Relaxed structures: Mg3HgTeSe3

The Se and Te atoms of Mg3HgTeSe3 were arranged in different patterns on the sites that they share. All patterns used one cell of 16 atoms with 8 of these sites, and the atoms and the lattice relaxed.

Mg3HgTeSe3 (Ima2), relaxed in PBEsol (VASP):
{"group": "Ima2", "cell": {"a": 8.626, "b": 8.628, "c": 12.215}, "sites": [["Hg", "4b", 0.25, 0.248, 0.2573], ["Mg", "4a", 0, 0, 0.0116], ["Mg", "4a", 0, 0, 0.4944], ["Mg", "4b", 0.25, 0.734, 0.7688], ["Se", "4b", 0.25, 0.5062, 0.6317], ["Se", "8c", 0.0033, 0.7461, 0.3872], ["Te", "4b", 0.25, 0.5131, 0.1315]]}

Mg3HgTeSe3 (Ima2), relaxed in r2SCAN (VASP):
{"group": "Ima2", "cell": {"a": 8.654, "b": 8.656, "c": 12.25}, "sites": [["Hg", "4b", 0.25, 0.2472, 0.7577], ["Mg", "4a", 0, 0, 0.511], ["Mg", "4a", 0, 0, 0.9949], ["Mg", "4b", 0.25, 0.7347, 0.2681], ["Se", "4b", 0.25, 0.5079, 0.1307], ["Se", "8c", 0.0054, 0.747, 0.888], ["Te", "4b", 0.25, 0.5123, 0.6313]]}

Mg3HgTeSe3 (Ima2), relaxed in mBEEF (VASP):
{"group": "Ima2", "cell": {"a": 8.656, "b": 8.644, "c": 12.246}, "sites": [["Hg", "4b", 0.25, 0.2494, 0.2436], ["Mg", "4a", 0, 0, 0.0049], ["Mg", "4a", 0, 0, 0.4887], ["Mg", "4b", 0.25, 0.7352, 0.7317], ["Se", "4b", 0.25, 0.5075, 0.8688], ["Se", "8c", 0.0052, 0.7473, 0.1121], ["Te", "4b", 0.25, 0.5112, 0.3684]]}

Mg3HgTeSe3 (Imm2), relaxed in PBEsol (VASP):
{"group": "Imm2", "cell": {"a": 8.641, "b": 8.646, "c": 12.169}, "sites": [["Hg", "2b", 0, 0.5, 0.499], ["Hg", "2b", 0, 0.5, 0.9954], ["Mg", "2a", 0, 0, 0.0161], ["Mg", "2a", 0, 0, 0.5001], ["Mg", "8e", 0.2475, 0.263, 0.7426], ["Se", "4c", 0.2428, 0, 0.3718], ["Se", "4d", 0, 0.2445, 0.6251], ["Se", "4d", 0, 0.2492, 0.1289], ["Te", "4c", 0.2387, 0, 0.8694]]}

Mg3HgTeSe3 (Imm2), relaxed in r2SCAN (VASP):
{"group": "Imm2", "cell": {"a": 8.664, "b": 8.674, "c": 12.21}, "sites": [["Hg", "2b", 0, 0.5, 0.4794], ["Hg", "2b", 0, 0.5, 0.9833], ["Mg", "2a", 0, 0, 0.4792], ["Mg", "2a", 0, 0, 0.964], ["Mg", "8e", 0.2478, 0.2628, 0.2364], ["Se", "4c", 0.2416, 0, 0.6082], ["Se", "4d", 0, 0.2428, 0.3528], ["Se", "4d", 0, 0.2467, 0.8497], ["Te", "4c", 0.2389, 0, 0.1099]]}

Mg3HgTeSe3 (Imm2), relaxed in mBEEF (VASP):
{"group": "Imm2", "cell": {"a": 8.651, "b": 8.673, "c": 12.21}, "sites": [["Hg", "2a", 0, 0, 0.0165], ["Hg", "2a", 0, 0, 0.5178], ["Mg", "2b", 0, 0.5, 0.0364], ["Mg", "2b", 0, 0.5, 0.5214], ["Mg", "8e", 0.2476, 0.2376, 0.7638], ["Se", "4c", 0.2419, 0.5, 0.3919], ["Se", "4d", 0, 0.2534, 0.1504], ["Se", "4d", 0, 0.2562, 0.6468], ["Te", "4c", 0.2396, 0.5, 0.891]]}
